Relaxed structures from a DFT study of these cases:
- tetrakis(dimethylamido)hafnium adsorbed on a full inhibitor layer of aniline (bound by aniline → C6H6N* + ½ H2; 1.9 per nm²), less one molecule per cell, on bare Ru(0001)
- the reaction Hf(NMe2)4 → Hf(NMe2)3* + NMe2* (Hf(NMe2)4 = tetrakis(dimethylamido)hafnium) at a full inhibitor layer of aniline (bound by aniline → C6H6N* + ½ H2; 1.9 per nm²) on bare Ru(0001)
- the reaction Hf(NMe2)4 → C8H23HfN4* + H* (by C-H scission; Hf(NMe2)4 = tetrakis(dimethylamido)hafnium) at a full inhibitor layer of aniline (bound by aniline → C6H6N* + ½ H2; 1.9 per nm²), less one molecule per cell, on bare Ru(0001)
- the reaction [C6H5N]H* + Hf(NMe2)4 → [C6H5N]Hf(NMe2)3* + HNMe2 (Hf(NMe2)4 = tetrakis(dimethylamido)hafnium) at a full inhibitor layer of aniline (bound by aniline → C6H6N* + ½ H2; 1.9 per nm²) on bare Ru(0001)
- the reaction Hf(NMe2)4 → C8H23HfN4* + H* (by C-H scission; Hf(NMe2)4 = tetrakis(dimethylamido)hafnium) at a full inhibitor layer of aniline (bound by aniline → C6H6N* + ½ H2; 1.9 per nm²) on bare Ru(0001)
- tetrakis(dimethylamido)hafnium adsorbed on a full inhibitor layer of aniline (bound by aniline → C6H6N* + ½ H2; 1.9 per nm²) on bare Ru(0001)

They can include metastable forms and reference structures, such as a clean host or a free molecule. Learned potentials proposed many of the starting structures, and made any amorphous part.

A slab (C26H42HfN7Ru100), relaxed in r2SCAN+rVV10 with the first 50 atoms held:
176
Lattice="13.485 0 0 -6.7425 11.6784 0 0 0 27.5" pbc="T T F"
Ru 0 1.557 6
Ru 2.697 1.557 6
Ru 5.394 1.557 6
Ru 8.091 1.557 6
Ru 10.788 1.557 6
Ru -1.349 3.893 6
Ru 1.348 3.893 6
Ru 4.045 3.893 6
Ru 6.742 3.893 6
Ru 9.439 3.893 6
Ru -2.697 6.229 6
Ru 0 6.229 6
Ru 2.697 6.229 6
Ru 5.394 6.229 6
Ru 8.091 6.229 6
Ru -4.046 8.564 6
Ru -1.349 8.564 6
Ru 1.348 8.564 6
Ru 4.045 8.564 6
Ru 6.742 8.564 6
Ru -5.394 10.9 6
Ru -2.697 10.9 6
Ru 0 10.9 6
Ru 2.697 10.9 6
Ru 5.394 10.9 6
Ru 1.348 0.779 8.126
Ru 4.045 0.779 8.126
Ru 6.742 0.779 8.126
Ru 9.439 0.779 8.126
Ru 12.136 0.779 8.126
Ru 0 3.114 8.126
Ru 2.697 3.114 8.126
Ru 5.394 3.114 8.126
Ru 8.091 3.114 8.126
Ru 10.788 3.114 8.126
Ru -1.349 5.45 8.126
Ru 1.348 5.45 8.126
Ru 4.045 5.45 8.126
Ru 6.742 5.45 8.126
Ru 9.439 5.45 8.126
Ru -2.697 7.786 8.126
Ru 0 7.786 8.126
Ru 2.697 7.786 8.126
Ru 5.394 7.786 8.126
Ru 8.091 7.786 8.126
Ru -4.046 10.121 8.126
Ru -1.349 10.121 8.126
Ru 1.348 10.121 8.126
Ru 4.045 10.121 8.126
Ru 6.742 10.121 8.126
Ru 2.69 1.562 10.236
Ru 8.094 1.553 10.243
Ru -1.348 3.894 10.227
Ru 9.439 3.897 10.246
Ru 5.396 6.227 10.223
Ru -1.346 8.552 10.234
Ru 4.04 8.564 10.244
Ru 6.746 8.562 10.248
Ru -2.699 10.91 10.222
Ru 5.408 1.544 10.279
Ru -0.002 1.554 10.255
Ru 10.799 1.553 10.252
Ru 1.347 3.902 10.25
Ru 4.054 3.889 10.251
Ru 6.742 3.878 10.25
Ru -2.707 6.23 10.261
Ru 0.004 6.216 10.267
Ru 2.698 6.233 10.262
Ru 8.083 6.23 10.273
Ru -4.046 8.561 10.259
Ru 1.352 8.567 10.262
Ru -5.39 10.904 10.253
Ru 0.006 10.921 10.259
Ru 2.699 10.909 10.257
Ru 5.401 10.901 10.261
Ru 12.149 0.725 12.31
Ru 1.353 0.777 12.296
Ru 4.023 0.822 12.343
Ru 9.451 0.764 12.287
Ru 0.035 3.088 12.326
Ru 2.708 3.117 12.271
Ru 5.42 3.106 12.304
Ru 8.106 3.078 12.274
Ru 10.778 3.104 12.329
Ru 4.054 5.433 12.32
Ru 6.777 5.398 12.338
Ru 9.442 5.445 12.296
Ru -1.368 5.501 12.344
Ru -2.69 7.791 12.288
Ru 0.03 7.803 12.278
Ru 2.667 7.833 12.301
Ru 5.386 7.821 12.309
Ru 8.099 7.789 12.349
Ru -4.048 10.116 12.327
Ru -1.329 10.086 12.277
Ru 1.382 10.105 12.299
Ru 4.042 10.158 12.296
Ru 6.723 10.16 12.284
Ru 1.371 5.472 12.359
Ru 6.812 0.775 12.455
C 2.928 0.148 14.441
C -1.164 2.605 14.42
C -2.445 4.709 14.44
C 5.576 4.807 14.434
C 4.297 6.905 14.413
C 6.785 6.985 14.435
C 5.512 7.675 14.439
C -2.867 9.562 14.4
C -1.527 10.107 14.4
C -1.333 11.544 14.394
N 6.677 0.399 14.473
C 4.238 0.731 14.462
C 0.07 3.33 14.459
C 11.051 3.274 14.464
C 0.042 4.783 14.452
N 1.228 5.445 14.502
C -1.233 5.469 14.497
C 4.307 5.475 14.474
C 6.806 5.54 14.481
N 7.93 7.724 14.484
C -4.013 10.403 14.481
H 2.087 0.774 14.744
H 12.349 1.549 14.689
H 5.61 3.751 14.71
H 10.113 5.207 14.727
H 1.063 6.423 14.743
H 3.372 7.412 14.694
H -2.985 8.521 14.706
H 8.702 7.119 14.766
H -0.732 9.505 14.825
H 3.247 9.968 14.845
H 4.382 1.712 14.899
H 10.195 2.767 14.89
H 0.956 2.871 14.885
H 3.427 4.969 14.853
H 7.698 5.064 14.871
H -1.248 6.48 14.896
H 5.507 8.67 14.865
H -4.942 9.989 14.854
H 10.028 0.636 14.963
H 1.239 8.894 15.348
H 4.811 10.577 15.435
H 7.896 2.918 15.463
C 3.743 10.49 15.672
N 9.887 0.142 15.854
Hf 7.415 0.168 16.411
C 1.171 8.722 16.431
C 7.981 3.144 16.537
H 0.292 8.074 16.614
H 3.612 9.916 16.589
H 8.944 3.667 16.693
H 2.055 8.127 16.718
H 11.718 0.749 16.765
H 7.188 3.869 16.785
C 10.635 0.833 16.919
H 10.354 1.881 16.973
H -2.927 10.646 17.139
H 3.829 1.349 17.235
N 1.086 9.963 17.16
N 7.868 1.942 17.323
N 5.563 0.14 17.362
H -1.428 9.733 17.389
H 5.353 2.23 17.467
C 4.813 1.32 17.734
C -1.961 10.641 17.672
H 10.391 0.366 17.876
C 1.105 9.725 18.586
C 7.951 2.217 18.734
H -2.196 10.582 18.747
H 4.611 1.349 18.818
H 0.307 9.034 18.902
H 2.06 9.285 18.917
H 8.939 2.614 19.021
H 7.203 2.961 19.05
H 0.959 10.658 19.138
H 7.774 1.309 19.316

A slab (C24H35HfN6Ru100), relaxed in r2SCAN+rVV10 with the first 50 atoms held:
166
Lattice="13.485 0 0 -6.7425 11.6784 0 0 0 27.5" pbc="T T F"
Ru 0 1.557 6
Ru 2.697 1.557 6
Ru 5.394 1.557 6
Ru 8.091 1.557 6
Ru 10.788 1.557 6
Ru -1.349 3.893 6
Ru 1.348 3.893 6
Ru 4.045 3.893 6
Ru 6.742 3.893 6
Ru 9.439 3.893 6
Ru -2.697 6.229 6
Ru 0 6.229 6
Ru 2.697 6.229 6
Ru 5.394 6.229 6
Ru 8.091 6.229 6
Ru -4.046 8.564 6
Ru -1.349 8.564 6
Ru 1.348 8.564 6
Ru 4.045 8.564 6
Ru 6.742 8.564 6
Ru -5.394 10.9 6
Ru -2.697 10.9 6
Ru 0 10.9 6
Ru 2.697 10.9 6
Ru 5.394 10.9 6
Ru 1.348 0.779 8.126
Ru 4.045 0.779 8.126
Ru 6.742 0.779 8.126
Ru 9.439 0.779 8.126
Ru 12.136 0.779 8.126
Ru 0 3.114 8.126
Ru 2.697 3.114 8.126
Ru 5.394 3.114 8.126
Ru 8.091 3.114 8.126
Ru 10.788 3.114 8.126
Ru -1.349 5.45 8.126
Ru 1.348 5.45 8.126
Ru 4.045 5.45 8.126
Ru 6.742 5.45 8.126
Ru 9.439 5.45 8.126
Ru -2.697 7.786 8.126
Ru 0 7.786 8.126
Ru 2.697 7.786 8.126
Ru 5.394 7.786 8.126
Ru 8.091 7.786 8.126
Ru -4.046 10.121 8.126
Ru -1.349 10.121 8.126
Ru 1.348 10.121 8.126
Ru 4.045 10.121 8.126
Ru 6.742 10.121 8.126
Ru 8.101 1.547 10.247
Ru 10.796 1.546 10.246
Ru -0.008 1.551 10.246
Ru 2.683 1.563 10.23
Ru -1.347 3.896 10.225
Ru 1.346 3.905 10.246
Ru 6.745 3.878 10.248
Ru 9.442 3.898 10.244
Ru 5.397 6.228 10.222
Ru -1.345 8.556 10.238
Ru 4.04 8.561 10.247
Ru 6.746 8.56 10.249
Ru -2.695 10.898 10.218
Ru 5.414 1.544 10.263
Ru 4.058 3.891 10.252
Ru -2.703 6.232 10.262
Ru 0.004 6.222 10.267
Ru 2.697 6.235 10.26
Ru 8.085 6.23 10.269
Ru -4.044 8.56 10.262
Ru 1.347 8.57 10.263
Ru -5.392 10.901 10.255
Ru 0.008 10.911 10.279
Ru 2.696 10.913 10.266
Ru 5.399 10.898 10.261
Ru 12.143 0.727 12.305
Ru 1.342 0.766 12.309
Ru 4.01 0.83 12.278
Ru 9.427 0.768 12.314
Ru 0.036 3.082 12.305
Ru 2.7 3.121 12.262
Ru 5.416 3.107 12.299
Ru 8.124 3.079 12.273
Ru 10.785 3.101 12.316
Ru 4.058 5.437 12.316
Ru 6.787 5.384 12.334
Ru 9.452 5.447 12.289
Ru -2.681 7.793 12.288
Ru 0.025 7.814 12.286
Ru 2.661 7.824 12.29
Ru 5.402 7.801 12.313
Ru 8.111 7.773 12.35
Ru -4.065 10.111 12.331
Ru -1.34 10.104 12.316
Ru 1.393 10.116 12.33
Ru 4.046 10.141 12.309
Ru 6.721 10.152 12.281
Ru -1.361 5.501 12.351
Ru 1.376 5.469 12.355
Ru 6.78 0.793 12.462
H 3.857 9.582 14.329
C 2.638 0.091 14.367
C 5.134 0.125 14.363
C 3.874 0.835 14.398
C -1.191 2.595 14.398
C 0.068 3.278 14.437
C 11.05 3.302 14.444
C -2.4 4.736 14.437
C 0.083 4.73 14.442
C 5.641 4.704 14.409
C 4.375 6.81 14.429
C 6.865 6.872 14.436
C 5.596 7.572 14.436
C -2.874 9.645 14.445
C -1.609 10.34 14.424
N 6.302 0.816 14.458
N 1.289 5.353 14.494
C 4.376 5.383 14.467
C 6.876 5.429 14.481
C -1.169 5.459 14.502
N 8.004 7.617 14.486
C -4.114 10.342 14.489
H 1.718 0.615 14.651
H 12.278 1.539 14.674
H 5.668 3.641 14.668
H 10.172 5.26 14.723
H 8.789 7.018 14.742
H 3.462 7.314 14.732
H 3.88 1.844 14.802
H 3.496 4.877 14.848
H 1.157 6.323 14.777
H -2.875 8.601 14.758
H -4.997 9.82 14.834
H 0.938 2.793 14.868
H 10.191 2.781 14.859
H 7.766 4.934 14.856
H -1.146 6.468 14.905
H 5.615 8.556 14.887
H -0.767 9.881 14.934
H 1.496 8.167 15.007
H 3.927 11.159 15.134
C 3.558 10.135 15.272
Hf 8.045 0.298 15.42
N 2.15 10.105 15.495
C 1.626 8.825 15.886
H 7.526 3.009 16.076
H 4.126 9.664 16.09
N 9.188 1.747 16.341
H 0.648 8.953 16.356
H 9.029 3.859 16.49
H 2.289 8.315 16.601
H 4.995 0.636 16.684
C 8.442 2.942 16.674
H 10.883 0.678 16.98
H 11.057 2.438 17.048
N 0.17 11.555 17.094
C 10.348 1.607 17.191
C 5.553 0.161 17.487
H 8.144 2.957 17.734
H -1.731 10.923 17.778
H 1.957 10.875 17.995
H 10.072 1.599 18.256
C 0.921 11.109 18.254
H 5.52 0.835 18.357
H 0.48 10.2 18.695
H 7.68 0.194 19.048

A slab (C20H36HfN6Ru100), relaxed in r2SCAN+rVV10 with the first 50 atoms held:
163
Lattice="13.485 0 0 -6.7425 11.6784 0 0 0 25" pbc="T T F"
Ru 0 1.557 6
Ru 2.697 1.557 6
Ru 5.394 1.557 6
Ru 8.091 1.557 6
Ru 10.788 1.557 6
Ru -1.349 3.893 6
Ru 1.348 3.893 6
Ru 4.045 3.893 6
Ru 6.742 3.893 6
Ru 9.439 3.893 6
Ru -2.697 6.229 6
Ru 0 6.229 6
Ru 2.697 6.229 6
Ru 5.394 6.229 6
Ru 8.091 6.229 6
Ru -4.046 8.564 6
Ru -1.349 8.564 6
Ru 1.348 8.564 6
Ru 4.045 8.564 6
Ru 6.742 8.564 6
Ru -5.394 10.9 6
Ru -2.697 10.9 6
Ru 0 10.9 6
Ru 2.697 10.9 6
Ru 5.394 10.9 6
Ru 1.348 0.779 8.126
Ru 4.045 0.779 8.126
Ru 6.742 0.779 8.126
Ru 9.439 0.779 8.126
Ru 12.136 0.779 8.126
Ru 0 3.114 8.126
Ru 2.697 3.114 8.126
Ru 5.394 3.114 8.126
Ru 8.091 3.114 8.126
Ru 10.788 3.114 8.126
Ru -1.349 5.45 8.126
Ru 1.348 5.45 8.126
Ru 4.045 5.45 8.126
Ru 6.742 5.45 8.126
Ru 9.439 5.45 8.126
Ru -2.697 7.786 8.126
Ru 0 7.786 8.126
Ru 2.697 7.786 8.126
Ru 5.394 7.786 8.126
Ru 8.091 7.786 8.126
Ru -4.046 10.121 8.126
Ru -1.349 10.121 8.126
Ru 1.348 10.121 8.126
Ru 4.045 10.121 8.126
Ru 6.742 10.121 8.126
Ru 8.095 1.549 10.247
Ru 2.683 1.559 10.241
Ru 1.343 3.891 10.233
Ru 9.45 3.899 10.238
Ru 0.001 6.222 10.244
Ru 5.394 6.227 10.225
Ru -1.349 8.558 10.24
Ru 1.351 8.564 10.238
Ru 4.042 8.561 10.25
Ru -5.393 10.912 10.243
Ru -2.694 10.903 10.227
Ru 2.7 10.91 10.242
Ru 5.398 10.913 10.242
Ru -0.018 1.573 10.294
Ru 5.394 1.551 10.262
Ru 10.809 1.568 10.268
Ru -1.342 3.875 10.27
Ru 4.051 3.891 10.255
Ru 6.739 3.887 10.257
Ru -2.696 6.228 10.256
Ru 2.702 6.232 10.259
Ru 8.083 6.234 10.271
Ru -4.047 8.564 10.26
Ru 6.742 8.561 10.257
Ru -0.006 10.904 10.252
Ru 9.441 0.749 12.26
Ru 1.35 0.798 12.281
Ru 4.035 0.814 12.341
Ru 6.794 0.779 12.348
Ru 2.696 3.114 12.266
Ru 5.392 3.114 12.298
Ru 8.103 3.103 12.262
Ru 4.03 5.437 12.342
Ru -1.349 5.494 12.272
Ru 1.341 5.469 12.276
Ru 9.47 5.472 12.272
Ru -2.66 7.738 12.299
Ru 0.031 7.754 12.272
Ru 2.647 7.818 12.304
Ru 5.383 7.819 12.312
Ru -4.043 10.134 12.312
Ru -1.305 10.063 12.33
Ru 1.39 10.096 12.267
Ru 4.023 10.123 12.27
Ru 6.749 10.137 12.269
Ru 10.734 3.167 12.441
Ru 6.771 5.41 12.353
Ru 8.099 7.8 12.362
Ru 12.133 0.707 12.459
Ru 0.06 3.146 12.482
H 8.128 3.185 14.346
C 5.562 4.803 14.43
H 1.382 5.445 14.437
C 4.245 6.883 14.419
C 6.737 7.003 14.441
C 5.451 7.67 14.439
C -2.457 9.49 14.403
C -3.695 10.219 14.447
C -3.607 11.649 14.419
C -1.131 11.604 14.448
N 6.775 0.624 14.506
C 4.373 0.678 14.46
C 4.28 5.455 14.487
C 6.78 5.558 14.496
N 7.866 7.77 14.503
C -1.19 10.157 14.479
H 4.057 10.21 14.506
H 2.457 2.909 14.551
N 10.253 3.338 14.629
H -0.375 5.521 14.642
H 6.647 10.237 14.603
N 12.07 0.243 14.663
H 2.261 0.531 14.701
H 8.966 1.669 14.694
N 0.42 3.552 14.705
H 5.613 3.75 14.719
H 9.704 5.396 14.664
H 3.318 7.382 14.705
H -2.481 8.426 14.656
H 0.795 11.649 14.697
Hf -1.363 2.377 14.835
H 8.652 7.194 14.8
H -0.32 9.618 14.842
H 9.968 0.039 14.861
H 4.416 1.668 14.902
C 8.973 2.73 14.927
H 3.45 4.925 14.932
H 7.656 5.105 14.938
H 5.42 8.644 14.907
H -4.569 9.729 14.863
H 0.646 0.095 15.029
C 0.513 4.979 14.969
C 4.145 11.17 15.065
C 10.311 4.667 15.232
H -2.159 5.066 15.22
C 6.486 11.187 15.151
C 1.604 2.91 15.264
H 1.398 1.874 15.534
H 8.687 2.867 15.98
H 0.686 5.183 16.037
H 4.187 10.908 16.133
H 1.935 3.418 16.177
H 6.372 10.933 16.215
H 9.958 4.635 16.272
H 10.336 1.34 16.87
N -1.356 2.463 16.921
H 0.291 3.656 17.448
C 11.02 1.807 17.585
C -0.536 3.12 17.909
H 10.423 2.517 18.181
H 11.357 1.016 18.274
H -1.117 3.851 18.497
H -0.109 2.405 18.631

A slab (C20H36HfN6Ru100), relaxed in r2SCAN+rVV10 with the first 50 atoms held:
163
Lattice="13.485 0 0 -6.7425 11.6784 0 0 0 25" pbc="T T F"
Ru 0 1.557 6
Ru 2.697 1.557 6
Ru 5.394 1.557 6
Ru 8.091 1.557 6
Ru 10.788 1.557 6
Ru -1.349 3.893 6
Ru 1.348 3.893 6
Ru 4.045 3.893 6
Ru 6.742 3.893 6
Ru 9.439 3.893 6
Ru -2.697 6.229 6
Ru 0 6.229 6
Ru 2.697 6.229 6
Ru 5.394 6.229 6
Ru 8.091 6.229 6
Ru -4.046 8.564 6
Ru -1.349 8.564 6
Ru 1.348 8.564 6
Ru 4.045 8.564 6
Ru 6.742 8.564 6
Ru -5.394 10.9 6
Ru -2.697 10.9 6
Ru 0 10.9 6
Ru 2.697 10.9 6
Ru 5.394 10.9 6
Ru 1.348 0.779 8.126
Ru 4.045 0.779 8.126
Ru 6.742 0.779 8.126
Ru 9.439 0.779 8.126
Ru 12.136 0.779 8.126
Ru 0 3.114 8.126
Ru 2.697 3.114 8.126
Ru 5.394 3.114 8.126
Ru 8.091 3.114 8.126
Ru 10.788 3.114 8.126
Ru -1.349 5.45 8.126
Ru 1.348 5.45 8.126
Ru 4.045 5.45 8.126
Ru 6.742 5.45 8.126
Ru 9.439 5.45 8.126
Ru -2.697 7.786 8.126
Ru 0 7.786 8.126
Ru 2.697 7.786 8.126
Ru 5.394 7.786 8.126
Ru 8.091 7.786 8.126
Ru -4.046 10.121 8.126
Ru -1.349 10.121 8.126
Ru 1.348 10.121 8.126
Ru 4.045 10.121 8.126
Ru 6.742 10.121 8.126
Ru 2.682 1.554 10.24
Ru 8.095 1.55 10.246
Ru 1.348 3.897 10.229
Ru 9.448 3.9 10.238
Ru 0.012 6.218 10.243
Ru 2.708 6.232 10.228
Ru 5.397 6.227 10.222
Ru -1.354 8.554 10.244
Ru 1.352 8.56 10.244
Ru 4.045 8.564 10.245
Ru -5.394 10.91 10.248
Ru -2.696 10.903 10.226
Ru 2.7 10.917 10.236
Ru 5.396 10.907 10.244
Ru -0.019 1.553 10.286
Ru 5.393 1.553 10.259
Ru 10.806 1.568 10.269
Ru -1.353 3.881 10.26
Ru 4.05 3.894 10.253
Ru 6.736 3.888 10.255
Ru -2.699 6.225 10.271
Ru 8.083 6.23 10.275
Ru -4.044 8.559 10.262
Ru 6.744 8.56 10.256
Ru -0.009 10.909 10.254
Ru 1.352 0.789 12.284
Ru 4.024 0.822 12.343
Ru 6.787 0.786 12.347
Ru 9.437 0.75 12.258
Ru 2.695 3.122 12.263
Ru 5.391 3.115 12.294
Ru 8.092 3.105 12.26
Ru 1.302 5.432 12.316
Ru 4.02 5.44 12.328
Ru -1.311 5.504 12.31
Ru 9.46 5.468 12.281
Ru -2.676 7.746 12.297
Ru 0.017 7.782 12.294
Ru 2.664 7.803 12.312
Ru 5.379 7.82 12.311
Ru -4.045 10.129 12.314
Ru -1.324 10.083 12.318
Ru 1.381 10.113 12.285
Ru 4.029 10.126 12.266
Ru 6.747 10.134 12.269
Ru 0.043 3.093 12.376
Ru 10.711 3.16 12.436
Ru 6.766 5.409 12.356
Ru 8.099 7.8 12.364
Ru 12.131 0.703 12.465
H 1.35 8.569 13.414
C 0.331 5.066 14.189
H -0.716 5.481 14.279
C 3.081 0.073 14.413
H 8.091 3.121 14.411
C 5.549 4.831 14.426
C 4.264 6.931 14.42
C 6.756 7.013 14.444
C 5.48 7.696 14.442
C -2.565 9.563 14.427
C -1.186 11.642 14.447
N 6.74 0.63 14.501
C 4.339 0.746 14.465
H 2.402 3.175 14.478
N 0.313 3.645 14.507
C 4.276 5.502 14.472
C 6.778 5.566 14.499
N 7.891 7.77 14.506
C -1.281 10.197 14.473
H 4.078 10.206 14.477
C -3.779 10.319 14.46
N 10.219 3.328 14.621
N 12.049 0.261 14.709
H 2.218 0.664 14.685
H 8.981 1.624 14.664
H 5.582 3.777 14.713
H 9.729 5.404 14.654
H 3.345 7.438 14.712
H -2.615 8.503 14.685
H 6.708 10.326 14.656
H 0.742 11.636 14.697
Hf 12.095 2.397 14.796
H 8.674 7.187 14.797
H -0.428 9.639 14.845
H 9.95 0.004 14.88
H 4.405 1.74 14.892
C 8.967 2.674 14.945
H 3.431 4.993 14.912
H 7.648 5.098 14.939
H 0.894 5.656 14.93
H 5.468 8.676 14.899
H -4.664 9.846 14.87
C 4.138 11.15 15.068
H 0.614 0.209 15.158
C 1.527 3.214 15.17
C 6.481 11.249 15.223
C 10.265 4.645 15.254
H -2.196 5.014 15.345
H 1.402 2.217 15.599
H 8.728 2.756 16.016
H 1.784 3.896 15.99
H 4.175 10.842 16.124
H 9.83 4.603 16.26
H 6.338 10.965 16.275
N -1.257 2.597 16.869
H -0.189 4.41 16.947
H 10.964 0.948 17.227
C -0.673 3.692 17.612
C 11.488 1.738 17.77
H -1.435 4.241 18.189
H 10.73 2.301 18.338
H 0.08 3.343 18.338
H 12.143 1.252 18.51
